Relaxed crystal structures

In2SiS (I-42d), relaxed in HSE06:
{"group": "I-42d", "cell": {"a": 5.967, "c": 12.213}, "sites": [["In", "8d", 0.2378, 0.25, 0.125], ["Si", "4a", 0, 0, 0], ["S", "4b", 0, 0, 0.5]]}

In2SiTe (I-42d), relaxed in HSE06:
{"group": "I-42d", "cell": {"a": 6.342, "c": 12.696}, "sites": [["In", "8d", 0.2015, 0.25, 0.125], ["Si", "4a", 0, 0, 0], ["Te", "4b", 0, 0, 0.5]]}
